Relaxed structures: Im-3m Mo(110) on I41/a NbO2(100)

12 cells of Mo(110) on 1 of NbO2(100), with [001] along [001]; the film is strained by +2.4% and −5.0% in the plane and +0.9% along its normal. The learned potential PET-MAD placed the film on the substrate, for up to three pairs of terminations. DFT then relaxed up to 6 Å on each side of the interface, with the rest of the substrate held and the rest of the film rigid, and the same atoms of each slab alone.

The interface (Mo72Nb64O128), relaxed in r2SCAN+rVV10:
264
Lattice="5.9858 0 0 0 13.6852 0 0 0 53.76" pbc="T T F"
O 2.247 1.688 7.198
O 5.225 1.68 7.172
O 2.239 8.528 7.199
O 5.245 8.522 7.172
O 3.689 6.521 8.242
O 0.797 13.363 8.238
Nb 0.73 1.835 8.33
O 3.688 3.659 8.287
O 0.794 6.401 8.337
Nb 3.754 8.677 8.332
O 0.803 10.501 8.286
O 3.689 13.244 8.34
Nb 3.747 1.511 8.385
O 0.775 3.794 8.382
Nb 0.737 8.352 8.382
O 3.709 10.637 8.379
Nb 5.046 5.095 8.693
Nb 5.429 11.939 8.684
Nb 2.394 5.099 8.861
Nb 2.096 11.942 8.864
O 2.241 1.684 9.801
O 5.243 1.673 9.787
O 2.243 8.525 9.801
O 5.228 8.515 9.786
O 5.508 5.253 10.478
O 4.971 12.094 10.473
O 2.179 5.16 10.676
O 2.309 12 10.678
Nb 2.046 1.789 11.837
O 3.749 3.117 11.824
Nb 2.44 8.63 11.835
O 0.732 9.96 11.823
O 0.789 0.217 11.863
O 3.704 0.452 11.893
O 0.727 3.298 11.89
Nb 3.945 5.079 11.888
O 3.696 7.058 11.866
O 0.78 7.298 11.897
O 3.75 10.142 11.889
Nb 0.543 11.921 11.888
Nb 5.366 1.757 12.059
Nb 0.636 5.369 12.089
Nb 5.105 8.603 12.06
Nb 3.858 12.209 12.084
O 2.236 5.128 13.323
O 2.253 11.971 13.323
O 5.288 5.133 13.479
O 5.187 11.976 13.479
O 2.295 1.71 13.829
O 2.194 8.552 13.829
O 5.229 1.714 13.986
O 5.246 8.557 13.986
Nb 2.424 5.131 15.233
Nb 2.066 11.974 15.233
Nb 3.587 1.562 15.359
Nb 0.927 1.842 15.364
O 3.792 3.596 15.366
O 0.74 3.753 15.361
O 0.733 6.486 15.358
O 3.807 6.674 15.37
Nb 0.902 8.405 15.359
Nb 3.562 8.685 15.364
O 0.698 10.439 15.366
O 3.749 10.595 15.361
O 3.756 13.328 15.358
O 0.683 13.516 15.37
Nb 5.084 5.126 15.513
Nb 5.391 11.969 15.513
O 5.222 1.717 16.718
O 5.253 8.56 16.718
O 2.31 1.705 16.907
O 2.179 8.548 16.907
O 2.179 5.137 17.244
O 2.31 11.98 17.244
O 5.253 5.126 17.432
O 5.222 11.968 17.432
Nb 5.391 1.716 18.638
Nb 5.084 8.559 18.638
O 0.683 0.169 18.781
O 3.756 0.357 18.793
O 3.749 3.09 18.79
O 0.698 3.247 18.785
Nb 3.562 5.001 18.787
Nb 0.902 5.28 18.792
O 3.807 7.011 18.781
O 0.733 7.2 18.793
O 0.74 9.933 18.79
O 3.792 10.089 18.785
Nb 0.927 11.843 18.787
Nb 3.587 12.123 18.792
Nb 2.066 1.711 18.917
Nb 2.424 8.554 18.917
O 5.246 5.128 20.165
O 5.229 11.971 20.165
O 2.194 5.133 20.322
O 2.295 11.976 20.322
O 5.187 1.71 20.671
O 5.288 8.552 20.671
O 2.253 1.714 20.828
O 2.236 8.557 20.828
Nb 5.059 5.131 22.076
Nb 5.416 11.974 22.076
Nb 3.895 1.562 22.202
Nb 0.569 1.842 22.207
O 3.69 3.596 22.209
O 0.756 3.753 22.204
O 0.763 6.486 22.201
O 3.676 6.674 22.213
Nb 0.595 8.405 22.202
Nb 3.92 8.685 22.207
O 0.799 10.439 22.209
O 3.733 10.595 22.204
O 3.726 13.328 22.201
O 0.814 13.516 22.213
Nb 2.398 5.126 22.356
Nb 2.091 11.969 22.356
O 2.26 1.717 23.561
O 2.229 8.56 23.561
O 5.172 1.705 23.749
O 5.303 8.548 23.749
O 5.303 5.137 24.087
O 5.172 11.98 24.087
O 2.229 5.126 24.275
O 2.26 11.968 24.275
Nb 2.091 1.716 25.48
Nb 2.398 8.559 25.48
O 0.814 0.169 25.623
O 3.726 0.357 25.635
O 3.733 3.09 25.632
O 0.799 3.247 25.628
Nb 3.92 5.001 25.629
Nb 0.595 5.28 25.634
O 3.676 7.011 25.623
O 0.763 7.2 25.635
O 0.756 9.933 25.632
O 3.69 10.089 25.628
Nb 0.569 11.843 25.629
Nb 3.895 12.123 25.634
Nb 5.416 1.711 25.76
Nb 5.059 8.554 25.76
O 2.236 5.128 27.008
O 2.253 11.971 27.008
O 5.288 5.133 27.165
O 5.187 11.976 27.165
O 2.295 1.71 27.514
O 2.194 8.552 27.514
O 5.229 1.714 27.671
O 5.246 8.557 27.671
Nb 2.423 5.13 28.914
Nb 2.065 11.973 28.914
Nb 3.53 1.558 28.973
O 3.772 3.589 29.02
O 0.761 3.756 29.021
O 0.697 6.519 29.005
O 3.732 6.688 29.002
Nb 0.96 8.4 28.973
O 0.717 10.432 29.02
O 3.728 10.599 29.021
O 3.791 13.361 29.006
O 0.757 13.531 29.002
Nb 5.055 5.14 29.148
Nb 5.419 11.982 29.148
Nb 0.562 1.872 29.234
Nb 3.927 8.715 29.234
O 2.173 1.704 30.302
O 2.316 8.547 30.302
O 5.119 1.724 30.356
O 5.356 8.567 30.356
O 2.123 5.169 30.896
O 2.364 12.009 30.896
O 5.293 5.134 31.084
O 5.181 11.976 31.084
Nb 3.616 5.14 32.353
Nb 0.881 5.162 32.443
Nb 0.871 11.984 32.354
Nb 3.607 12.007 32.443
O 0.794 0.308 32.478
O 3.806 0.325 32.515
O 0.8 3.139 32.503
O 3.79 3.136 32.487
O 3.693 7.15 32.478
O 0.682 7.168 32.516
O 0.698 9.978 32.487
O 3.688 9.982 32.505
Nb 5.337 1.728 33.039
Nb 5.135 8.57 33.038
Nb 2.349 1.725 33.065
Nb 2.137 8.568 33.065
O 5.2 5.143 33.801
O 5.273 11.984 33.801
O 2.324 5.152 33.961
O 2.164 11.989 33.961
Mo 1.367 1.722 35.512
Mo 4.373 1.718 35.516
Mo 5.814 3.933 35.471
Mo 4.652 6.361 35.472
Mo 0.098 8.56 35.517
Mo 3.104 8.565 35.513
Mo 4.644 10.778 35.465
Mo 5.806 13.205 35.479
Mo 2.827 3.9 35.581
Mo 1.645 6.367 35.561
Mo 1.644 10.745 35.581
Mo 2.826 13.212 35.561
Mo 1.467 4 37.706
Mo 4.467 3.999 37.684
Mo 0.001 6.285 37.686
Mo 3.002 6.284 37.702
Mo 0.001 10.84 37.683
Mo 3.002 10.842 37.706
Mo 1.467 13.126 37.702
Mo 4.468 13.126 37.687
Mo 2.951 1.713 37.804
Mo 5.945 1.722 37.791
Mo 1.518 8.556 37.804
Mo 4.51 8.565 37.791
Mo 1.474 1.72 39.981
Mo 4.469 1.719 39.977
Mo 2.978 4.018 39.982
Mo 5.967 4.018 39.982
Mo 1.491 6.263 39.984
Mo 4.487 6.263 39.98
Mo 0.001 8.562 39.977
Mo 2.995 8.562 39.981
Mo 1.491 10.86 39.981
Mo 4.488 10.861 39.982
Mo 2.978 13.106 39.984
Mo 5.968 13.105 39.98
Mo 2.983 1.719 42.214
Mo 5.976 1.719 42.214
Mo 1.486 4 42.214
Mo 4.479 4 42.214
Mo 2.983 6.281 42.214
Mo 5.976 6.281 42.214
Mo 1.486 8.562 42.214
Mo 4.479 8.562 42.214
Mo 2.983 10.843 42.214
Mo 5.976 10.843 42.214
Mo 1.486 13.123 42.214
Mo 4.479 13.123 42.214
Mo 1.489 1.719 44.456
Mo 4.482 1.719 44.456
Mo 2.986 4 44.456
Mo 5.979 4 44.456
Mo 1.489 6.281 44.456
Mo 4.482 6.281 44.456
Mo 2.986 8.562 44.456
Mo 5.979 8.562 44.456
Mo 1.489 10.843 44.456
Mo 4.482 10.843 44.456
Mo 2.986 13.124 44.456
Mo 5.979 13.124 44.456
Mo 2.987 1.719 46.59
Mo 5.98 1.719 46.59
Mo 1.49 4 46.59
Mo 4.483 4 46.59
Mo 2.987 6.281 46.59
Mo 5.98 6.281 46.59
Mo 1.49 8.562 46.59
Mo 4.483 8.562 46.59
Mo 2.987 10.843 46.59
Mo 5.98 10.843 46.59
Mo 1.49 13.123 46.59
Mo 4.483 13.123 46.59

The strained slab of Im-3m Mo(110) alone (Mo72), relaxed in r2SCAN+rVV10:
72
Lattice="5.9858 0 0 0 13.6852 0 0 0 24" pbc="T T F"
Mo 1.489 0.553 6.5
Mo 4.481 0.554 6.5
Mo 2.985 2.834 6.5
Mo 5.978 2.835 6.5
Mo 1.488 5.116 6.5
Mo 4.482 5.116 6.5
Mo 2.985 7.396 6.5
Mo 5.978 7.399 6.5
Mo 1.489 9.678 6.5
Mo 4.481 9.676 6.5
Mo 2.986 11.957 6.5
Mo 5.978 11.957 6.5
Mo 2.984 0.554 8.625
Mo 5.977 0.554 8.625
Mo 1.488 2.835 8.625
Mo 4.481 2.835 8.625
Mo 2.984 5.116 8.624
Mo 5.977 5.116 8.624
Mo 1.488 7.397 8.625
Mo 4.481 7.397 8.625
Mo 2.984 9.677 8.625
Mo 5.977 9.677 8.625
Mo 1.488 11.958 8.625
Mo 4.481 11.958 8.625
Mo 1.488 0.554 10.878
Mo 4.481 0.554 10.878
Mo 2.984 2.835 10.878
Mo 5.977 2.835 10.878
Mo 1.488 5.116 10.878
Mo 4.481 5.116 10.878
Mo 2.984 7.397 10.878
Mo 5.977 7.397 10.878
Mo 1.488 9.678 10.878
Mo 4.481 9.678 10.878
Mo 2.984 11.959 10.878
Mo 5.977 11.959 10.878
Mo 2.983 0.554 13.117
Mo 5.976 0.554 13.117
Mo 1.487 2.835 13.117
Mo 4.48 2.835 13.117
Mo 2.983 5.116 13.117
Mo 5.976 5.116 13.117
Mo 1.487 7.397 13.117
Mo 4.48 7.397 13.117
Mo 2.983 9.678 13.117
Mo 5.976 9.678 13.117
Mo 1.487 11.959 13.117
Mo 4.48 11.959 13.117
Mo 1.49 0.554 15.359
Mo 4.483 0.554 15.359
Mo 2.986 2.835 15.359
Mo 5.979 2.835 15.359
Mo 1.49 5.116 15.359
Mo 4.483 5.116 15.359
Mo 2.986 7.397 15.359
Mo 5.979 7.397 15.359
Mo 1.49 9.678 15.359
Mo 4.483 9.678 15.359
Mo 2.986 11.959 15.359
Mo 5.979 11.959 15.359
Mo 2.987 0.554 17.492
Mo 5.98 0.554 17.492
Mo 1.491 2.835 17.492
Mo 4.484 2.835 17.492
Mo 2.987 5.116 17.492
Mo 5.98 5.116 17.492
Mo 1.491 7.397 17.492
Mo 4.484 7.397 17.492
Mo 2.987 9.678 17.492
Mo 5.98 9.678 17.492
Mo 1.491 11.959 17.492
Mo 4.484 11.959 17.492

The interface (Mo72Nb64O128), relaxed in r2SCAN+rVV10:
264
Lattice="5.9858 0 0 0 13.6852 0 0 0 53.76" pbc="T T F"
O 2.233 5.157 7.216
O 5.246 5.159 7.181
O 2.253 11.996 7.217
O 5.226 12.002 7.181
O 0.7 0.311 8.24
O 3.791 7.154 8.242
O 3.783 0.438 8.338
O 0.696 3.177 8.271
Nb 3.761 5 8.34
O 0.705 7.281 8.339
O 3.791 10.02 8.272
Nb 0.722 11.843 8.339
O 3.759 3.042 8.371
Nb 0.733 5.329 8.4
O 0.723 9.885 8.373
Nb 3.751 12.172 8.401
Nb 2.052 1.737 8.678
Nb 2.44 8.581 8.674
Nb 5.388 1.738 8.851
Nb 5.089 8.579 8.856
O 5.229 5.137 9.801
O 2.248 5.172 9.816
O 2.238 12.019 9.815
O 5.244 11.978 9.801
O 2.506 1.6 10.473
O 1.983 8.455 10.471
O 5.174 1.679 10.661
O 5.3 8.516 10.665
O 0.76 3.716 11.847
O 3.723 10.561 11.846
Nb 0.946 1.758 11.889
O 3.784 3.545 11.891
Nb 2.452 5.073 11.861
O 0.725 6.392 11.899
O 3.836 6.625 11.9
Nb 3.54 8.605 11.887
O 0.708 10.391 11.892
Nb 2.036 11.924 11.862
O 3.765 13.233 11.899
O 0.636 13.468 11.9
Nb 3.626 1.474 12.076
Nb 5.11 5.058 12.073
Nb 0.864 8.317 12.074
Nb 5.362 11.897 12.073
O 5.222 1.717 13.302
O 5.253 8.56 13.302
O 2.31 1.705 13.49
O 2.179 8.548 13.49
O 2.179 5.137 13.828
O 2.31 11.98 13.828
O 5.253 5.126 14.016
O 5.222 11.968 14.016
Nb 5.391 1.716 15.221
Nb 5.084 8.559 15.221
O 0.683 0.169 15.364
O 3.756 0.357 15.376
O 3.749 3.09 15.373
O 0.698 3.247 15.368
Nb 3.562 5.001 15.37
Nb 0.902 5.28 15.375
O 3.807 7.011 15.364
O 0.733 7.2 15.376
O 0.74 9.933 15.373
O 3.792 10.089 15.368
Nb 0.927 11.843 15.37
Nb 3.587 12.123 15.375
Nb 2.066 1.711 15.501
Nb 2.424 8.554 15.501
O 5.246 5.128 16.749
O 5.229 11.971 16.749
O 2.194 5.133 16.905
O 2.295 11.976 16.905
O 5.187 1.71 17.255
O 5.288 8.552 17.255
O 2.253 1.714 17.411
O 2.236 8.557 17.411
Nb 5.059 5.131 18.659
Nb 5.416 11.974 18.659
Nb 3.895 1.562 18.785
Nb 0.569 1.842 18.79
O 3.69 3.596 18.792
O 0.756 3.753 18.787
O 0.763 6.486 18.784
O 3.676 6.674 18.796
Nb 0.595 8.405 18.785
Nb 3.92 8.685 18.79
O 0.799 10.439 18.792
O 3.733 10.595 18.787
O 3.726 13.328 18.784
O 0.814 13.516 18.796
Nb 2.398 5.126 18.939
Nb 2.091 11.969 18.939
O 2.26 1.717 20.144
O 2.229 8.56 20.144
O 5.172 1.705 20.332
O 5.303 8.548 20.332
O 5.303 5.137 20.67
O 5.172 11.98 20.67
O 2.229 5.126 20.858
O 2.26 11.968 20.858
Nb 2.091 1.716 22.064
Nb 2.398 8.559 22.064
O 0.814 0.169 22.207
O 3.726 0.357 22.218
O 3.733 3.09 22.216
O 0.799 3.247 22.211
Nb 3.92 5.001 22.213
Nb 0.595 5.28 22.218
O 3.676 7.011 22.207
O 0.763 7.2 22.218
O 0.756 9.933 22.216
O 3.69 10.089 22.211
Nb 0.569 11.843 22.213
Nb 3.895 12.123 22.218
Nb 5.416 1.711 22.343
Nb 5.059 8.554 22.343
O 2.236 5.128 23.591
O 2.253 11.971 23.591
O 5.288 5.133 23.748
O 5.187 11.976 23.748
O 2.295 1.71 24.097
O 2.194 8.552 24.097
O 5.229 1.714 24.254
O 5.246 8.557 24.254
Nb 2.424 5.131 25.502
Nb 2.066 11.974 25.502
Nb 3.587 1.562 25.628
Nb 0.927 1.842 25.633
O 3.792 3.596 25.634
O 0.74 3.753 25.63
O 0.733 6.486 25.627
O 3.807 6.674 25.639
Nb 0.902 8.405 25.628
Nb 3.562 8.685 25.633
O 0.698 10.439 25.634
O 3.749 10.595 25.63
O 3.756 13.328 25.627
O 0.683 13.516 25.639
Nb 5.084 5.126 25.782
Nb 5.391 11.969 25.782
O 5.222 1.717 26.987
O 5.253 8.56 26.987
O 2.31 1.705 27.175
O 2.179 8.548 27.175
O 2.179 5.137 27.513
O 2.31 11.98 27.513
O 5.253 5.126 27.701
O 5.222 11.968 27.701
Nb 5.418 1.706 28.906
Nb 5.057 8.548 28.906
O 0.766 0.151 29.003
O 3.782 0.325 29.011
O 3.717 3.093 29.021
O 0.73 3.253 29.021
Nb 0.967 5.289 29.005
O 3.723 6.993 29.003
O 0.707 7.168 29.011
O 0.771 9.936 29.021
O 3.759 10.096 29.021
Nb 3.522 12.132 29.004
Nb 2.061 1.709 29.135
Nb 2.427 8.552 29.135
Nb 3.944 4.969 29.247
Nb 0.545 11.811 29.247
O 2.337 5.139 30.326
O 2.152 11.981 30.326
O 5.374 5.117 30.381
O 5.1 11.959 30.381
O 5.13 1.704 30.888
O 5.343 8.548 30.888
O 2.309 1.689 31.069
O 2.179 8.532 31.069
Nb 0.632 1.695 32.345
Nb 3.856 8.537 32.345
Nb 3.882 1.676 32.433
Nb 0.606 8.517 32.433
O 0.844 3.704 32.471
O 3.82 3.698 32.493
O 0.852 6.515 32.495
O 3.814 6.533 32.464
O 0.668 10.54 32.493
O 3.644 10.546 32.472
O 0.674 13.376 32.464
O 3.637 13.357 32.495
Nb 2.378 5.11 33.029
Nb 5.386 5.114 33.043
Nb 2.109 11.953 33.029
Nb 5.088 11.957 33.042
O 2.214 1.699 33.793
O 2.273 8.543 33.794
O 5.327 1.693 33.952
O 5.148 8.538 33.952
Mo 1.661 0.482 35.464
Mo 4.641 0.473 35.546
Mo 2.829 2.908 35.462
Mo 1.385 5.126 35.503
Mo 4.367 5.12 35.496
Mo 2.819 7.323 35.467
Mo 5.824 7.314 35.546
Mo 1.652 9.75 35.459
Mo 0.112 11.963 35.496
Mo 3.094 11.969 35.503
Mo 5.826 2.946 35.567
Mo 4.64 9.789 35.567
Mo 0.013 0.559 37.689
Mo 2.998 0.558 37.675
Mo 1.48 2.845 37.672
Mo 4.465 2.844 37.693
Mo 1.48 7.401 37.675
Mo 4.466 7.402 37.689
Mo 0.013 9.686 37.693
Mo 2.998 9.688 37.671
Mo 2.958 5.121 37.775
Mo 5.95 5.13 37.789
Mo 1.52 11.964 37.775
Mo 4.514 11.973 37.789
Mo 1.499 0.581 39.966
Mo 4.489 0.58 39.97
Mo 2.979 2.825 39.968
Mo 5.975 2.825 39.968
Mo 1.481 5.124 39.964
Mo 4.472 5.123 39.967
Mo 2.979 7.423 39.966
Mo 5.975 7.423 39.97
Mo 1.499 9.668 39.968
Mo 4.489 9.668 39.968
Mo 0.006 11.966 39.967
Mo 2.998 11.966 39.964
Mo 2.987 0.562 42.2
Mo 5.98 0.562 42.2
Mo 1.491 2.843 42.2
Mo 4.484 2.843 42.2
Mo 2.987 5.124 42.2
Mo 5.98 5.124 42.2
Mo 1.491 7.405 42.2
Mo 4.484 7.405 42.2
Mo 2.987 9.686 42.2
Mo 5.98 9.686 42.2
Mo 1.491 11.967 42.2
Mo 4.484 11.967 42.2
Mo 1.494 0.563 44.442
Mo 4.487 0.563 44.442
Mo 2.99 2.844 44.442
Mo 5.983 2.844 44.442
Mo 1.494 5.125 44.442
Mo 4.487 5.125 44.442
Mo 2.99 7.405 44.442
Mo 5.983 7.405 44.442
Mo 1.494 9.686 44.442
Mo 4.487 9.686 44.442
Mo 2.99 11.967 44.442
Mo 5.983 11.967 44.442
Mo 2.991 0.562 46.576
Mo 5.984 0.562 46.576
Mo 1.495 2.843 46.576
Mo 4.488 2.843 46.576
Mo 2.991 5.124 46.576
Mo 5.984 5.124 46.576
Mo 1.495 7.405 46.576
Mo 4.488 7.405 46.576
Mo 2.991 9.686 46.576
Mo 5.984 9.686 46.576
Mo 1.495 11.967 46.576
Mo 4.488 11.967 46.576
